Relaxed structures from a DFT study of interstitial H in amorphous In-Zn oxide (In:Zn = 1:2)

They can include metastable forms and reference structures, such as a clean host or a free molecule. Learned potentials proposed many of the starting structures, and made any amorphous part.

A periodic cell (In24O84Zn48), relaxed in r2SCAN:
156
Lattice="12.4378 0 0 0 12.4378 0 0 0 12.4378" pbc="T T T"
In 2.182 2.406 0.005
Zn 4.291 7.663 0.108
O 12.379 2.027 0.181
In 11.46 8.312 0.198
O 2.094 0.27 0.299
In 12.419 12.262 0.26
O 10.183 12.213 0.574
O 5.468 0.79 0.802
O 4.523 10.653 0.876
Zn 8.939 1.413 1.006
O 7.668 10.076 1.063
Zn 10.27 5.449 1.194
Zn 3.71 0.022 1.329
Zn 6.341 11.466 1.33
Zn 5.819 2.819 1.427
O 3.605 3.076 1.441
O 8.463 4.667 1.463
O 9.775 7.438 1.54
O 1.596 5.893 1.666
Zn 7.007 5.952 1.728
In 3.671 5.308 1.929
Zn 11.838 2.509 1.995
O 4.248 7.486 2.05
Zn 1.728 7.872 1.953
O 12.207 8.415 2.101
O 7.566 2.143 2.282
O 5.655 4.701 2.293
Zn 3.862 9.53 2.303
O 11.184 4.359 2.446
O 12.306 11.922 2.39
O 10.218 1.628 2.527
In 8.484 8.921 2.6
Zn 10.332 12.079 2.623
O 2.075 9.588 2.804
O 1.125 2.573 2.879
O 7.132 7.398 3.049
Zn 0.284 10.12 2.993
In 9.121 3.472 3.112
O 3.172 0.417 3.208
Zn 11.009 7.393 3.228
O 6.195 11.962 3.226
Zn 1.18 0.553 3.329
In 0.722 4.827 3.339
O 9.216 10.77 3.463
In 3.213 2.586 3.588
Zn 5.338 7.774 3.725
Zn 6.592 1.376 3.771
O 2.872 4.715 3.864
O 4.729 9.6 4.126
Zn 4.518 11.657 4.096
O 5.266 2.708 4.293
Zn 5.984 4.587 4.256
O 9.526 7.943 4.315
O 12.197 6.454 4.378
O 7.981 4.81 4.462
Zn 7.39 11.279 4.564
O 11.88 9.735 4.767
Zn 8.035 6.805 4.864
O 9.933 2.742 4.999
O 5.292 6.308 5.044
O 2.49 7.75 4.984
O 0.565 0.671 5.176
Zn 0.64 8.194 5.159
O 0.295 4.013 5.301
Zn 3.319 6.065 5.256
O 7.401 0.643 5.436
Zn 9.273 1.028 5.425
Zn 11.844 2.241 5.352
In 9.831 9.768 5.366
O 7.665 9.669 5.46
O 2.928 2.245 5.788
In 3.39 9.477 5.776
Zn 12.238 11.423 5.833
Zn 8.474 3.871 6.045
O 4.111 11.7 5.954
O 10.19 11.903 5.973
Zn 2.389 0.27 6.09
O 1.664 10.685 6.117
Zn 4.848 2.626 6.225
In 11.689 5.599 6.317
In 1.713 3.653 6.822
O 6.07 4.143 6.774
O 7.67 7.078 6.845
Zn 5.917 6.124 6.917
O 0.001 7.496 6.899
O 3.046 5.307 7.03
O 9.899 4.868 7.107
O 11.926 2.319 7.328
O 8.33 2.524 7.425
In 7.24 9.223 7.403
Zn 7.147 0.881 7.471
O 9.81 9.485 7.51
O 2.618 8.606 7.667
O 5.135 9.696 7.724
O 5.126 1.419 7.76
Zn 1.604 6.815 7.946
O 12.098 11.55 7.936
O 0.519 5.093 8.005
In 4.602 11.771 8.01
O 7.659 11.512 8.056
In 9.869 11.642 8.076
Zn 8.766 6.12 8.209
Zn 11.374 8.403 8.167
In 1.515 10.36 8.206
In 10.217 3.032 8.295
O 2.488 12.32 8.297
In 0.407 0.969 8.604
O 1.845 2.598 8.675
In 6.665 3.486 8.671
O 5.403 6.766 8.733
Zn 3.867 5.442 8.804
Zn 3.695 2.194 9.065
O 10.155 7.137 9.122
In 4.027 8.393 9.148
O 10.19 1.076 9.191
O 0.232 9.221 9.438
O 4.705 3.872 9.511
O 8.009 4.81 9.534
O 7.442 8.973 9.529
Zn 0.794 4.032 9.609
O 7.012 1.695 9.659
O 2.612 6.681 9.7
Zn 9.391 8.857 9.693
Zn 7.056 10.957 9.856
O 11.261 3.888 9.954
O 9.879 10.792 10.044
O 5.224 11.659 10.086
Zn 11.8 10.836 10.201
Zn 11.022 5.88 10.334
Zn 6.497 7.36 10.345
O 2.764 10.308 10.253
Zn 8.71 1.1 10.414
O 0.457 0.055 10.504
Zn 2.47 12.275 10.68
O 3.599 1.491 10.883
O 5.009 8.545 11.013
Zn 1.405 9.191 11.141
In 5.739 1.097 11.2
O 1.639 4.074 11.316
Zn 4.822 4.367 11.379
Zn 4.433 10.389 11.41
O 7.639 12.133 11.369
Zn 11.081 2.752 11.463
O 12.305 6.832 11.453
In 8.074 4.339 11.681
In 1.825 6.122 11.728
O 9.636 8.767 11.677
O 9.203 2.464 11.82
O 9.778 5.604 11.785
O 6.248 3.253 11.958
O 6.992 6.39 12.013
O 12.318 10.199 12.071
In 9.06 10.764 12.082
O 3.911 5.711 12.262
Zn 8.677 7.235 12.251
O 2.292 8.099 12.428

A periodic cell (In24O84Zn48), relaxed in r2SCAN:
156
Lattice="12.4378 0 0 0 12.4378 0 0 0 12.4378" pbc="T T T"
In 2.149 2.453 0.014
O 12.355 2.053 0.077
Zn 5.042 7.373 0.105
In 12.408 12.298 0.204
O 2.079 0.32 0.277
In 11.632 8.359 0.365
O 10.178 12.287 0.491
O 4.42 10.671 0.698
O 5.49 0.77 0.791
Zn 8.885 1.432 0.987
O 7.607 10.052 1.025
Zn 3.713 0.06 1.296
Zn 10.253 5.533 1.259
Zn 5.826 2.8 1.445
O 3.632 3.106 1.398
Zn 3.272 9.23 1.366
Zn 6.22 11.351 1.401
O 8.475 4.648 1.51
O 9.961 7.516 1.63
O 1.649 5.977 1.761
Zn 11.802 2.572 1.875
In 3.695 5.312 1.929
Zn 7.069 5.929 1.87
O 4.315 7.509 1.955
O 7.531 2.062 2.342
O 5.668 4.699 2.312
O 0.076 8.485 2.259
O 12.334 11.954 2.323
O 11.154 4.36 2.442
O 10.226 1.66 2.466
Zn 10.374 12.121 2.546
In 8.502 8.978 2.606
O 1.113 2.648 2.743
Zn 1.801 7.662 2.839
O 2.447 10.039 2.916
Zn 0.519 10.246 3.033
O 3.062 0.518 3.134
In 9.1 3.415 3.145
O 7.179 7.43 3.079
O 5.778 11.852 3.233
Zn 1.111 0.675 3.257
In 0.677 4.781 3.339
O 9.36 10.748 3.296
Zn 11.129 7.645 3.394
In 3.223 2.61 3.563
Zn 5.32 7.823 3.625
Zn 6.416 1.187 3.728
Zn 3.899 11.184 3.691
O 2.847 4.707 3.855
O 5.262 2.701 4.265
Zn 5.98 4.567 4.28
O 12.229 6.444 4.376
O 9.532 8.041 4.373
O 4.96 9.499 4.441
O 7.994 4.814 4.476
O 2.404 7.742 4.721
O 11.837 9.837 4.68
Zn 8.102 6.819 4.852
Zn 6.335 11.066 4.922
O 9.802 2.579 5.033
O 5.229 6.305 4.976
O 0.624 0.657 5.158
Zn 3.277 6.054 5.241
Zn 8.957 0.871 5.327
O 0.208 3.943 5.286
In 9.747 9.981 5.273
Zn 11.733 2.151 5.366
Zn 0.686 8.516 5.421
O 7.105 0.583 5.519
O 7.635 9.835 5.485
O 2.933 2.31 5.774
Zn 12.259 11.445 5.818
O 4.071 11.622 5.813
In 3.511 9.37 5.869
Zn 2.485 0.361 5.985
O 10.191 12.018 5.959
Zn 8.47 3.86 6.062
O 1.583 10.316 6.059
Zn 4.885 2.599 6.198
In 11.703 5.628 6.275
In 1.638 3.626 6.826
O 6.047 4.154 6.771
Zn 5.904 6.153 6.813
O 7.686 7.072 6.814
O 0.005 7.513 6.933
O 2.937 5.34 7.001
O 9.914 4.887 7.11
O 11.985 2.279 7.316
In 7.36 9.209 7.396
O 9.785 9.531 7.43
Zn 7.109 0.967 7.572
O 8.303 2.663 7.563
O 2.672 8.495 7.639
O 5.06 1.387 7.742
O 5.175 9.694 7.713
O 12.109 11.535 7.878
In 4.572 11.75 7.926
O 0.463 5.068 8.015
Zn 1.554 6.776 8.018
Zn 11.3 8.459 8.112
O 7.71 11.594 8.084
In 9.887 11.673 8.068
O 2.442 12.298 8.059
Zn 8.814 6.175 8.185
In 1.529 10.314 8.163
In 10.301 3.034 8.259
In 0.499 0.926 8.569
O 5.352 6.731 8.61
O 1.842 2.619 8.716
In 6.648 3.65 8.72
Zn 3.814 5.437 8.753
Zn 3.703 2.177 9.037
O 10.204 1.114 9.216
O 10.181 7.163 9.154
In 4.063 8.346 9.156
O 0.229 9.211 9.402
O 4.649 3.882 9.49
O 7.513 8.919 9.501
O 6.96 1.805 9.66
Zn 0.81 4.083 9.676
O 7.684 5.246 9.662
O 2.602 6.69 9.735
Zn 9.444 8.847 9.818
Zn 7.075 10.927 9.81
O 11.236 3.953 9.965
O 9.893 10.784 10.033
O 5.247 11.662 9.998
Zn 6.642 7.142 10.118
O 2.791 10.334 10.123
Zn 11.802 10.817 10.2
Zn 8.67 1.144 10.367
Zn 11.028 5.942 10.437
O 0.513 0.001 10.455
Zn 2.51 12.247 10.764
O 3.611 1.483 10.864
O 5.138 8.466 10.948
Zn 1.415 9.227 11.051
In 5.744 1.06 11.19
Zn 4.534 10.315 11.266
O 7.642 12.15 11.298
Zn 10.995 2.732 11.4
O 1.718 4.177 11.355
Zn 4.666 4.236 11.382
O 12.332 6.83 11.581
O 9.124 2.518 11.801
In 8.012 4.409 11.774
O 9.691 5.692 11.828
In 1.917 6.271 11.845
O 9.748 8.826 11.79
O 6.221 3.294 11.981
O 12.356 10.228 12.076
In 9.039 10.798 12.095
O 6.946 6.582 12.222
O 3.975 5.72 12.268
Zn 8.693 7.361 12.35
O 2.31 8.289 12.407

A periodic cell (HIn24O84Zn48, charge +1), relaxed in r2SCAN:
157
Lattice="12.4378 0 0 0 12.4378 0 0 0 12.4378" pbc="T T T"
In 2.151 2.418 0.029
O 12.347 2.035 0.136
Zn 5.093 7.276 0.062
In 12.391 12.284 0.232
O 2.072 0.287 0.314
In 11.589 8.319 0.29
O 10.164 12.255 0.568
O 4.452 10.641 0.718
O 5.477 0.753 0.793
Zn 8.914 1.438 1.011
O 7.642 10.061 1.035
Zn 10.288 5.483 1.166
Zn 3.377 9.102 1.189
Zn 3.712 12.431 1.31
Zn 5.804 2.813 1.435
O 3.621 3.073 1.43
Zn 6.263 11.39 1.352
O 8.482 4.694 1.498
O 9.863 7.476 1.581
O 1.63 5.937 1.751
In 3.689 5.302 1.923
Zn 7.077 5.938 1.923
O 4.346 7.466 1.889
Zn 11.81 2.493 1.955
O 12.347 8.404 2.219
O 7.559 2.162 2.289
O 5.663 4.703 2.318
O 11.175 4.334 2.393
O 12.313 11.921 2.367
O 10.206 1.629 2.554
In 8.494 8.959 2.599
Zn 10.329 12.091 2.614
O 2.227 9.697 2.696
O 1.121 2.556 2.823
Zn 1.679 7.623 2.794
Zn 0.293 10.146 2.975
In 9.128 3.484 3.132
O 7.108 7.477 3.092
O 3.168 0.419 3.183
O 6.145 11.949 3.236
Zn 1.19 0.559 3.292
In 0.693 4.748 3.336
Zn 11.028 7.438 3.306
H 2.933 9.706 3.386
O 9.173 10.823 3.447
In 3.225 2.585 3.579
Zn 5.251 7.905 3.598
Zn 6.555 1.374 3.753
O 2.862 4.693 3.85
O 4.5 9.587 4.149
Zn 4.444 11.571 4.05
O 5.26 2.719 4.294
Zn 5.943 4.616 4.295
O 9.513 8 4.326
O 12.187 6.39 4.35
O 7.965 4.849 4.462
Zn 7.351 11.341 4.592
O 2.341 7.733 4.7
O 11.819 9.828 4.701
Zn 8.015 6.865 4.863
O 9.935 2.767 5.031
O 5.2 6.389 4.971
O 0.637 0.639 5.171
Zn 3.243 6.083 5.219
Zn 11.854 2.201 5.345
O 0.283 3.971 5.303
In 9.793 9.842 5.345
Zn 9.258 1.039 5.363
Zn 0.686 8.514 5.429
O 7.62 9.71 5.437
O 7.386 0.71 5.453
O 2.933 2.314 5.792
Zn 12.249 11.443 5.842
In 3.523 9.417 5.939
O 4.001 11.683 5.933
O 10.198 11.955 5.96
Zn 2.425 0.394 6.088
Zn 8.477 3.929 6.053
O 1.564 10.322 6.074
Zn 4.859 2.652 6.227
In 11.698 5.615 6.273
O 6.031 4.193 6.755
Zn 5.858 6.184 6.816
O 7.644 7.103 6.821
In 1.675 3.656 6.854
O 12.423 7.502 6.92
O 2.95 5.369 6.995
O 9.909 4.912 7.128
O 11.976 2.276 7.309
In 7.258 9.242 7.381
Zn 7.158 0.982 7.523
O 8.307 2.683 7.52
O 9.794 9.515 7.468
O 5.111 1.41 7.735
O 2.635 8.5 7.664
O 5.104 9.684 7.667
O 12.105 11.542 7.91
O 0.46 5.07 8.027
Zn 1.544 6.772 8.009
O 7.668 11.571 8.025
In 4.601 11.78 7.965
Zn 11.321 8.429 8.147
In 9.873 11.666 8.063
O 2.441 12.315 8.144
In 10.295 3.041 8.249
Zn 8.782 6.194 8.174
In 1.52 10.333 8.184
In 0.46 0.946 8.605
O 5.323 6.75 8.616
O 1.841 2.614 8.718
In 6.644 3.64 8.695
Zn 3.811 5.434 8.758
Zn 3.696 2.157 9.043
O 10.16 7.161 9.145
O 10.181 1.102 9.176
In 4.011 8.332 9.193
O 0.218 9.22 9.418
O 4.642 3.864 9.463
O 7.471 8.944 9.478
O 7.665 5.24 9.635
O 6.989 1.813 9.661
Zn 0.808 4.071 9.68
O 2.581 6.662 9.736
Zn 9.403 8.854 9.769
Zn 7.113 10.961 9.81
O 11.242 3.918 9.963
O 9.866 10.796 10.028
O 5.271 11.665 10.005
Zn 6.637 7.136 10.086
O 2.795 10.328 10.157
Zn 11.78 10.832 10.197
Zn 8.692 1.166 10.385
Zn 11.004 5.906 10.382
O 0.49 0.014 10.49
Zn 2.493 12.246 10.764
O 3.611 1.47 10.877
O 5.112 8.461 10.961
Zn 1.389 9.241 11.052
In 5.759 1.08 11.194
Zn 4.565 10.326 11.264
O 7.656 12.161 11.312
O 1.709 4.129 11.363
Zn 4.634 4.206 11.351
Zn 11.018 2.777 11.458
O 12.286 6.745 11.576
O 9.719 8.806 11.742
O 9.142 2.521 11.825
In 7.979 4.4 11.765
O 9.672 5.656 11.774
In 1.884 6.224 11.828
O 6.195 3.275 11.969
O 12.308 10.226 12.081
In 9.056 10.789 12.085
O 6.943 6.536 12.165
O 3.948 5.678 12.253
Zn 8.676 7.329 12.312
O 2.192 8.235 12.397

A periodic cell (HIn24O84Zn48, charge +1), relaxed in HSE06:
157
Lattice="12.4378 0 0 0 12.4378 0 0 0 12.4378" pbc="T T T"
In 2.142 2.429 0.017
Zn 5.074 7.261 0.042
O 12.345 2.031 0.137
In 12.397 12.286 0.232
O 2.067 0.311 0.303
In 11.58 8.331 0.289
O 10.172 12.245 0.559
O 4.443 10.648 0.709
O 5.483 0.759 0.78
Zn 8.921 1.45 1.006
O 7.666 10.076 1.05
Zn 10.268 5.497 1.194
Zn 3.374 9.103 1.194
Zn 3.71 0.012 1.299
Zn 5.817 2.825 1.428
O 3.59 3.073 1.426
Zn 6.25 11.378 1.358
O 8.473 4.694 1.507
O 9.861 7.489 1.585
O 1.621 5.926 1.76
In 3.671 5.297 1.913
Zn 7.059 5.944 1.91
O 4.343 7.458 1.879
Zn 11.807 2.501 1.95
O 12.339 8.408 2.21
O 7.562 2.167 2.298
O 5.643 4.709 2.305
O 11.167 4.33 2.398
O 12.325 11.915 2.358
O 10.2 1.627 2.544
In 8.498 8.964 2.604
Zn 10.337 12.086 2.596
O 2.23 9.672 2.708
Zn 1.664 7.61 2.799
O 1.102 2.561 2.858
Zn 0.3 10.141 2.981
In 9.129 3.479 3.13
O 7.112 7.488 3.085
O 3.166 0.429 3.18
O 6.132 11.939 3.243
Zn 1.185 0.567 3.299
In 0.684 4.741 3.344
Zn 11.035 7.463 3.326
H 2.934 9.666 3.395
O 9.181 10.821 3.453
In 3.218 2.59 3.573
Zn 5.244 7.896 3.591
Zn 6.55 1.367 3.749
O 2.854 4.688 3.837
Zn 4.429 11.56 4.051
O 4.472 9.571 4.163
O 5.249 2.716 4.28
Zn 5.948 4.61 4.274
O 9.506 8.02 4.323
O 12.155 6.355 4.352
O 7.968 4.837 4.463
Zn 7.368 11.35 4.585
O 2.324 7.724 4.706
O 11.819 9.822 4.707
Zn 8.019 6.863 4.852
O 9.942 2.758 5.018
O 5.204 6.377 4.964
O 0.642 0.628 5.182
Zn 3.247 6.08 5.205
O 0.305 3.972 5.322
O 7.396 0.719 5.443
Zn 9.266 1.034 5.37
Zn 11.873 2.209 5.365
In 9.794 9.846 5.353
Zn 0.69 8.519 5.456
O 7.633 9.729 5.459
O 2.938 2.322 5.788
In 3.511 9.43 5.949
Zn 12.248 11.438 5.857
O 3.988 11.669 5.941
Zn 8.517 3.922 6.05
O 10.201 11.949 5.974
Zn 2.432 0.406 6.092
O 1.556 10.31 6.1
Zn 4.867 2.647 6.219
In 11.717 5.601 6.283
O 6.022 4.181 6.78
Zn 5.876 6.168 6.806
O 7.65 7.105 6.816
In 1.702 3.668 6.852
O 12.427 7.482 6.927
O 2.959 5.374 6.989
O 9.932 4.906 7.134
O 11.958 2.261 7.328
In 7.251 9.237 7.378
Zn 7.158 0.987 7.519
O 8.31 2.693 7.533
O 9.816 9.521 7.467
O 5.109 1.386 7.724
O 2.649 8.518 7.672
O 5.108 9.693 7.666
O 12.11 11.547 7.925
O 0.481 5.058 8.018
Zn 1.558 6.768 8.005
O 7.686 11.584 8.023
In 4.589 11.774 7.968
Zn 11.331 8.423 8.149
In 9.876 11.662 8.069
O 2.441 12.309 8.147
Zn 8.798 6.193 8.169
In 1.523 10.337 8.198
In 10.292 3.031 8.26
In 0.468 0.942 8.596
O 5.328 6.753 8.603
O 1.845 2.605 8.696
In 6.651 3.644 8.704
Zn 3.825 5.434 8.748
Zn 3.706 2.163 9.042
O 10.155 1.1 9.174
O 10.159 7.17 9.154
In 4.021 8.319 9.18
O 0.224 9.231 9.415
O 4.65 3.868 9.464
O 7.47 8.944 9.459
O 7.668 5.236 9.638
O 6.965 1.821 9.669
Zn 0.802 4.051 9.667
O 2.592 6.661 9.729
Zn 9.397 8.865 9.769
Zn 7.111 10.973 9.79
O 11.237 3.917 9.958
O 9.869 10.798 10.03
O 5.265 11.666 9.999
Zn 6.637 7.136 10.078
O 2.786 10.348 10.163
Zn 11.784 10.839 10.195
Zn 8.671 1.17 10.383
Zn 10.997 5.914 10.399
O 0.479 0.036 10.486
Zn 2.48 12.265 10.756
O 3.617 1.481 10.875
O 5.102 8.456 10.943
Zn 1.393 9.248 11.058
In 5.751 1.07 11.19
Zn 4.551 10.318 11.254
O 7.653 12.15 11.307
Zn 11.016 2.764 11.446
O 1.685 4.132 11.363
Zn 4.646 4.199 11.354
O 12.29 6.769 11.582
O 9.716 8.819 11.748
O 9.139 2.527 11.82
In 7.986 4.406 11.773
O 9.67 5.652 11.789
In 1.88 6.225 11.818
O 6.212 3.29 11.971
O 12.315 10.23 12.082
In 9.054 10.796 12.081
O 6.943 6.544 12.165
O 3.93 5.662 12.251
Zn 8.685 7.33 12.318
O 2.218 8.223 12.377

A periodic cell (In24O84Zn48), relaxed in HSE06:
156
Lattice="12.4378 0 0 0 12.4378 0 0 0 12.4378" pbc="T T T"
O 12.353 2.053 0.083
Zn 5.02 7.364 0.092
In 12.416 12.302 0.203
O 2.075 0.345 0.264
In 11.632 8.37 0.362
O 10.187 12.275 0.484
O 4.416 10.684 0.688
O 5.495 0.781 0.776
Zn 8.893 1.439 0.984
O 7.633 10.069 1.037
Zn 3.712 0.082 1.282
Zn 10.238 5.541 1.283
Zn 5.842 2.81 1.436
O 3.595 3.11 1.393
Zn 3.279 9.24 1.37
Zn 6.211 11.345 1.397
O 8.468 4.648 1.518
O 9.966 7.527 1.629
O 1.639 5.955 1.767
Zn 11.799 2.575 1.877
In 3.677 5.304 1.918
Zn 7.052 5.932 1.857
O 4.304 7.503 1.953
O 0.074 8.483 2.249
O 7.534 2.065 2.349
O 5.647 4.705 2.3
O 12.347 11.952 2.314
O 10.219 1.654 2.461
O 11.147 4.355 2.451
Zn 10.385 12.105 2.529
In 8.513 8.982 2.605
O 1.089 2.65 2.792
Zn 1.784 7.637 2.832
O 2.455 10.045 2.927
Zn 0.524 10.239 3.029
O 3.063 0.536 3.124
In 9.099 3.406 3.141
O 7.184 7.442 3.064
O 5.776 11.843 3.234
Zn 1.111 0.676 3.268
O 9.363 10.743 3.306
In 0.666 4.772 3.352
Zn 11.133 7.659 3.407
In 3.213 2.618 3.558
Zn 5.32 7.821 3.621
Zn 6.413 1.183 3.731
Zn 3.9 11.202 3.699
O 2.84 4.705 3.845
O 5.248 2.7 4.253
Zn 5.983 4.561 4.26
O 12.205 6.421 4.383
O 9.523 8.052 4.365
O 7.996 4.8 4.476
O 4.955 9.486 4.466
O 2.386 7.737 4.716
O 11.828 9.821 4.674
Zn 8.104 6.815 4.839
Zn 6.341 11.048 4.915
O 9.805 2.57 5.021
O 5.235 6.295 4.97
O 0.624 0.643 5.169
Zn 3.285 6.052 5.227
Zn 8.974 0.855 5.324
O 0.226 3.946 5.309
In 9.743 9.977 5.278
Zn 11.748 2.159 5.384
Zn 0.667 8.503 5.434
O 7.118 0.585 5.509
O 7.643 9.842 5.511
O 2.933 2.322 5.773
In 3.465 9.377 5.834
Zn 12.251 11.434 5.829
O 4.03 11.602 5.821
Zn 2.48 0.381 5.997
O 10.194 11.999 5.973
Zn 8.51 3.85 6.058
O 1.548 10.291 6.078
Zn 4.888 2.597 6.193
In 11.72 5.614 6.29
In 1.663 3.641 6.828
O 6.035 4.142 6.795
Zn 5.924 6.137 6.804
O 7.696 7.069 6.813
O 0.008 7.492 6.944
O 2.943 5.352 6.996
O 9.936 4.88 7.116
O 11.967 2.266 7.334
In 7.366 9.195 7.4
O 9.795 9.53 7.431
Zn 7.108 0.973 7.562
O 8.306 2.675 7.577
O 2.703 8.522 7.633
O 5.054 1.361 7.729
O 5.21 9.719 7.746
O 12.11 11.537 7.896
In 4.558 11.741 7.926
O 0.485 5.061 8.011
Zn 1.571 6.779 8.016
Zn 11.308 8.453 8.117
O 7.735 11.618 8.089
In 9.892 11.667 8.076
O 2.437 12.287 8.064
Zn 8.83 6.17 8.187
In 1.534 10.312 8.171
In 10.297 3.024 8.271
In 0.5 0.921 8.559
O 5.366 6.734 8.601
O 1.844 2.607 8.694
In 6.653 3.655 8.729
Zn 3.829 5.448 8.747
Zn 3.713 2.183 9.034
In 4.094 8.347 9.127
O 10.186 1.115 9.221
O 10.183 7.169 9.165
O 0.24 9.218 9.398
O 4.653 3.89 9.488
O 7.516 8.916 9.494
O 6.934 1.818 9.67
Zn 0.804 4.061 9.665
O 7.691 5.234 9.668
O 2.617 6.705 9.726
Zn 9.44 8.854 9.825
Zn 7.064 10.937 9.786
O 11.234 3.947 9.962
O 9.902 10.783 10.035
O 5.237 11.67 9.998
Zn 6.642 7.144 10.121
O 2.781 10.357 10.129
Zn 11.812 10.822 10.197
Zn 8.645 1.145 10.362
O 0.5 0.026 10.454
Zn 11.024 5.945 10.454
Zn 2.495 12.269 10.751
O 3.615 1.497 10.861
O 5.123 8.464 10.934
Zn 1.427 9.236 11.057
In 5.734 1.047 11.183
O 1.705 4.182 11.349
Zn 4.519 10.309 11.255
O 7.638 12.137 11.292
Zn 10.991 2.708 11.383
Zn 4.674 4.233 11.381
O 12.336 6.842 11.591
O 9.12 2.52 11.797
In 8.022 4.409 11.779
O 9.688 5.686 11.842
In 1.916 6.275 11.831
O 9.751 8.838 11.799
O 6.235 3.318 11.985
O 12.364 10.233 12.076
In 9.04 10.804 12.086
O 6.947 6.598 12.22
O 3.958 5.71 12.267
In 2.141 2.464 12.433
Zn 8.705 7.361 12.356
O 2.315 8.28 12.411

A periodic cell (HIn24O84Zn48, charge -1), relaxed in r2SCAN:
157
Lattice="12.4378 0 0 0 12.4378 0 0 0 12.4378" pbc="T T T"
O 12.401 1.998 0.114
In 2.139 2.451 0.087
Zn 4.328 7.583 0.137
O 2.223 0.253 0.173
In 0.066 12.263 0.168
In 11.625 8.446 0.398
O 10.421 11.983 0.388
Zn 2.265 9.935 0.644
O 4.194 10.627 0.81
Zn 8.657 1.488 0.91
O 5.393 0.838 0.967
O 7.603 10.203 1.085
Zn 10.215 5.51 1.3
Zn 3.667 0.149 1.503
Zn 5.809 2.878 1.548
O 3.588 3.073 1.548
O 8.447 4.663 1.533
Zn 6.526 11.745 1.473
O 9.915 7.522 1.634
Zn 6.98 5.96 1.726
O 1.565 5.931 1.794
Zn 11.723 2.548 1.87
In 3.662 5.235 1.988
O 4.107 7.358 2.102
O 10.094 1.627 2.279
O 0.032 8.436 2.301
O 12.37 11.918 2.303
O 5.659 4.729 2.385
Zn 10.366 12.096 2.367
O 7.431 2.07 2.466
O 11.109 4.335 2.486
Zn 2.111 7.844 2.56
In 8.444 9.035 2.608
O 2.313 9.911 2.638
O 1.058 2.688 2.694
Zn 4.262 10.395 2.804
O 7.165 7.421 3.023
In 9.035 3.383 3.137
Zn 0.414 10.217 3.116
Zn 0.991 0.743 3.252
Zn 11.009 7.559 3.315
O 9.428 10.753 3.291
O 5.778 11.769 3.266
O 2.959 0.508 3.357
In 0.615 4.794 3.372
Zn 5.315 7.646 3.624
In 3.146 2.622 3.654
Zn 6.319 1.146 3.829
O 2.764 4.714 3.926
O 5.201 2.698 4.324
Zn 5.989 4.536 4.337
O 4.899 9.381 4.321
O 12.054 6.409 4.428
O 9.478 8.097 4.367
O 7.993 4.789 4.492
O 2.315 7.776 4.635
Zn 8.129 6.757 4.77
O 11.903 9.823 4.831
O 9.74 2.557 5.011
O 5.2 6.26 5.033
O 0.43 0.764 5.074
Zn 0.472 8.16 5.147
Zn 6.106 11.109 5.124
Zn 3.238 6.115 5.237
O 0.204 3.944 5.326
In 9.724 10.047 5.262
Zn 8.887 0.874 5.416
Zn 11.641 2.188 5.418
Zn 2.725 0.174 5.499
O 7.56 9.927 5.542
O 7.032 0.636 5.636
In 3.287 9.51 5.573
O 2.927 2.186 5.828
Zn 12.25 11.552 5.83
O 1.77 10.893 5.995
O 10.133 12.031 6.045
Zn 8.413 3.831 6.105
O 4.369 11.503 6.065
Zn 4.902 2.542 6.256
In 11.662 5.553 6.366
O 7.729 6.958 6.745
In 1.661 3.577 6.837
O 6.128 4.129 6.752
Zn 5.906 6.121 6.859
O 0.043 7.465 6.895
O 2.937 5.361 6.997
O 9.883 4.816 7.156
In 7.531 9.016 7.35
O 12.001 2.267 7.386
O 2.812 8.673 7.449
O 9.762 9.52 7.383
O 8.318 2.596 7.604
Zn 7.125 0.932 7.702
O 5.063 1.481 7.891
Zn 1.611 6.803 7.893
O 12.16 11.562 7.86
O 0.507 5.059 8.014
Zn 11.277 8.452 7.986
In 1.571 10.353 8.111
In 4.553 11.857 8.14
Zn 8.806 6.139 8.244
In 9.949 11.678 8.166
In 10.294 2.987 8.326
O 5.537 9.957 8.312
O 7.814 11.682 8.364
O 2.509 12.28 8.533
In 0.572 0.91 8.63
O 5.346 6.863 8.598
In 6.65 3.613 8.738
O 1.87 2.639 8.765
Zn 3.818 5.595 8.771
O 10.265 7.121 9.093
Zn 3.723 2.311 9.184
In 4.106 8.532 9.164
O 0.178 9.174 9.241
O 10.218 1.106 9.335
O 4.699 4.06 9.435
O 7.691 8.561 9.403
O 7.721 5.186 9.647
Zn 6.933 10.518 9.624
Zn 0.793 4.08 9.656
O 2.532 6.884 9.653
O 6.956 1.8 9.76
Zn 9.558 8.772 9.88
O 11.242 3.974 9.966
O 2.721 9.979 10.024
O 10.03 10.705 10.063
Zn 6.572 7.09 10.253
Zn 11.961 10.674 10.318
Zn 11.086 5.951 10.414
O 4.742 11.961 10.407
Zn 8.682 1.264 10.476
O 0.559 12.341 10.484
Zn 1.456 8.48 10.609
Zn 2.652 11.942 10.66
O 3.784 2.204 11.146
O 5.147 8.429 11.06
H 6.925 10.503 11.213
In 5.734 1.22 11.373
Zn 11.092 2.79 11.449
O 1.426 4.139 11.449
Zn 4.587 4.094 11.414
O 12.4 7.042 11.444
Zn 5.08 10.332 11.549
O 9.23 2.682 11.825
In 8.054 4.474 11.759
O 9.819 5.724 11.855
O 9.768 8.886 11.851
O 7.783 0.301 12.027
In 8.917 10.893 11.971
O 6.273 3.346 12.087
In 1.746 6.077 12.079
O 7.074 6.489 12.17
O 0.372 10.114 12.182
O 3.851 5.617 12.292
Zn 8.751 7.364 12.337
O 2.383 8.117 12.371
